Relaxed crystal structures

Ni8Pd3As4 (Fm-3m), relaxed in r2SCAN:
{"group": "Fm-3m", "cell": {"a": 11.403}, "sites": [["Ni", "32f", 0.1174, 0.1174, 0.1174], ["Ni", "32f", 0.3326, 0.3326, 0.3326], ["Pd", "24e", 0.2911, 0, 0], ["As", "4a", 0, 0, 0], ["As", "4b", 0.5, 0.5, 0.5], ["As", "24d", 0, 0.25, 0.25]]}

NiZnSn (F-43m), relaxed in r2SCAN:
{"group": "F-43m", "cell": {"a": 5.88}, "sites": [["Ni", "4a", 0, 0, 0], ["Zn", "4c", 0.25, 0.25, 0.25], ["Sn", "4d", 0.75, 0.75, 0.75]]}

NiPdTe (Pnma), relaxed in PBEsol:
{"group": "Pnma", "cell": {"a": 8.313, "b": 3.748, "c": 6.231}, "sites": [["Ni", "4c", 0.1044, 0.25, 0.0127], ["Pd", "4c", 0.4148, 0.25, 0.8483], ["Te", "4c", 0.3419, 0.25, 0.2616]]}

Hf2Ni7 (C2/m), relaxed in r2SCAN:
{"group": "C2/m", "cell": {"a": 4.617, "b": 8.125, "c": 6.21, "beta": 106.15}, "sites": [["Hf", "4i", 0.393, 0, 0.7285], ["Ni", "2a", 0, 0, 0], ["Ni", "4e", 0.25, 0.25, 0], ["Ni", "8j", 0.1286, 0.165, 0.3444]]}

Mo3Cr22Ni50 (P1), relaxed in r2SCAN:
{"group": "P1", "cell": {"a": 6.155, "b": 11.547, "c": 11.987, "alpha": 88.8, "beta": 80.44, "gamma": 89.62}, "sites": [["Mo", "1a", 0.0018, 0.0002, -0.0005], ["Mo", "1a", 0.0799, 0.7184, 0.7586], ["Mo", "1a", 0.6395, 0.758, 0.0801], ["Cr", "1a", 0.0397, 0.3589, 0.8793], ["Cr", "1a", 0.1218, 0.0795, 0.6382], ["Cr", "1a", 0.1594, 0.4384, 0.519], ["Cr", "1a", 0.2007, 0.799, 0.3989], ["Cr", "1a", 0.2428, 0.1593, 0.2797], ["Cr", "1a", 0.281, 0.5178, 0.1599], ["Cr", "1a", 0.3215, 0.8792, 0.0398], ["Cr", "1a", 0.36, 0.2397, 0.919], ["Cr", "1a", 0.4006, 0.5971, 0.7995], ["Cr", "1a", 0.4412, 0.9598, 0.6787], ["Cr", "1a", 0.4799, 0.3188, 0.5593], ["Cr", "1a", 0.5196, 0.6785, 0.44], ["Cr", "1a", 0.5613, 0.0393, 0.3199], ["Cr", "1a", 0.6012, 0.3984, 0.1999], ["Cr", "1a", 0.6796, 0.1205, 0.9587], ["Cr", "1a", 0.7196, 0.4776, 0.8392], ["Cr", "1a", 0.7584, 0.8402, 0.7177], ["Cr", "1a", 0.8007, 0.1992, 0.599], ["Cr", "1a", 0.8387, 0.5582, 0.4791], ["Cr", "1a", 0.881, 0.919, 0.3605], ["Cr", "1a", 0.9219, 0.279, 0.2401], ["Cr", "1a", 0.9614, 0.6369, 0.1209], ["Ni", "1a", 0.0153, 0.7846, 0.9589], ["Ni", "1a", 0.0239, 0.5707, 0.9222], ["Ni", "1a", 0.0545, 0.147, 0.8363], ["Ni", "1a", 0.0684, 0.9339, 0.7991], ["Ni", "1a", 0.0917, 0.5036, 0.7174], ["Ni", "1a", 0.1065, 0.2924, 0.6804], ["Ni", "1a", 0.135, 0.8661, 0.5958], ["Ni", "1a", 0.1464, 0.6519, 0.5592], ["Ni", "1a", 0.1744, 0.2255, 0.4774], ["Ni", "1a", 0.1882, 0.0134, 0.4402], ["Ni", "1a", 0.2133, 0.5847, 0.3576], ["Ni", "1a", 0.228, 0.3725, 0.3211], ["Ni", "1a", 0.2556, 0.9451, 0.2378], ["Ni", "1a", 0.2648, 0.7317, 0.2015], ["Ni", "1a", 0.2954, 0.3056, 0.1179], ["Ni", "1a", 0.3104, 0.0939, 0.0815], ["Ni", "1a", 0.331, 0.6635, 0.9977], ["Ni", "1a", 0.3464, 0.4519, 0.9609], ["Ni", "1a", 0.3768, 0.0264, 0.8772], ["Ni", "1a", 0.3879, 0.8137, 0.8412], ["Ni", "1a", 0.4125, 0.3849, 0.7576], ["Ni", "1a", 0.4273, 0.1728, 0.7205], ["Ni", "1a", 0.4551, 0.7454, 0.6373], ["Ni", "1a", 0.4641, 0.532, 0.6012], ["Ni", "1a", 0.4944, 0.1054, 0.5175], ["Ni", "1a", 0.5078, 0.8929, 0.4814], ["Ni", "1a", 0.5332, 0.4643, 0.3983], ["Ni", "1a", 0.5484, 0.2525, 0.3612], ["Ni", "1a", 0.5734, 0.8254, 0.2797], ["Ni", "1a", 0.5864, 0.6112, 0.2427], ["Ni", "1a", 0.6169, 0.186, 0.1578], ["Ni", "1a", 0.6267, 0.9737, 0.1218], ["Ni", "1a", 0.6526, 0.5432, 0.0381], ["Ni", "1a", 0.6673, 0.3318, 1.0009], ["Ni", "1a", 0.6943, 0.9059, 0.9162], ["Ni", "1a", 0.704, 0.6914, 0.88], ["Ni", "1a", 0.733, 0.2655, 0.7976], ["Ni", "1a", 0.748, 0.0538, 0.7601], ["Ni", "1a", 0.7707, 0.624, 0.6767], ["Ni", "1a", 0.7855, 0.4121, 0.6408], ["Ni", "1a", 0.8141, 0.9857, 0.5578], ["Ni", "1a", 0.8275, 0.7727, 0.5206], ["Ni", "1a", 0.8539, 0.345, 0.4377], ["Ni", "1a", 0.868, 0.1328, 0.4017], ["Ni", "1a", 0.893, 0.704, 0.3188], ["Ni", "1a", 0.9076, 0.4919, 0.2813], ["Ni", "1a", 0.9354, 0.066, 0.1997], ["Ni", "1a", 0.9485, 0.8522, 0.1631], ["Ni", "1a", 0.9741, 0.4252, 0.0785], ["Ni", "1a", 0.9883, 0.2142, 0.0413]]}

Hf2Ni6Pt (C2/m), relaxed in r2SCAN:
{"group": "C2/m", "cell": {"a": 4.603, "b": 8.556, "c": 6.304, "beta": 107.3}, "sites": [["Hf", "4i", 0.3806, 0, 0.7202], ["Ni", "4e", 0.25, 0.25, 0], ["Ni", "8j", 0.1394, 0.1692, 0.3487], ["Pt", "2a", 0, 0, 0]]}

Th2Ni7 (R-3m), relaxed in r2SCAN:
{"group": "R-3m", "cell": {"a": 4.953, "c": 36.733}, "sites": [["Th", "6c", 0, 0, 0.355], ["Th", "6c", 0, 0, 0.4506], ["Ni", "3a", 0, 0, 0], ["Ni", "6c", 0, 0, 0.1122], ["Ni", "6c", 0, 0, 0.2213], ["Ni", "9d", 0.5, 0, 0.5], ["Ni", "18h", 0.1663, 0.8337, 0.7244]]}

Y2Ni7 (R-3m), relaxed in r2SCAN:
{"group": "R-3m", "cell": {"a": 4.898, "c": 35.906}, "sites": [["Y", "6c", 0, 0, 0.3531], ["Y", "6c", 0, 0, 0.4495], ["Ni", "3a", 0, 0, 0], ["Ni", "6c", 0, 0, 0.1119], ["Ni", "6c", 0, 0, 0.2217], ["Ni", "9d", 0.5, 0, 0.5], ["Ni", "18h", 0.1664, 0.8336, 0.7241]]}

La2Ni7 (R-3m), relaxed in r2SCAN:
{"group": "R-3m", "cell": {"a": 4.991, "c": 36.708}, "sites": [["La", "6c", 0, 0, 0.3539], ["La", "6c", 0, 0, 0.4493], ["Ni", "3a", 0, 0, 0], ["Ni", "6c", 0, 0, 0.1129], ["Ni", "6c", 0, 0, 0.2211], ["Ni", "9d", 0.5, 0, 0.5], ["Ni", "18h", 0.1673, 0.8327, 0.7254]]}
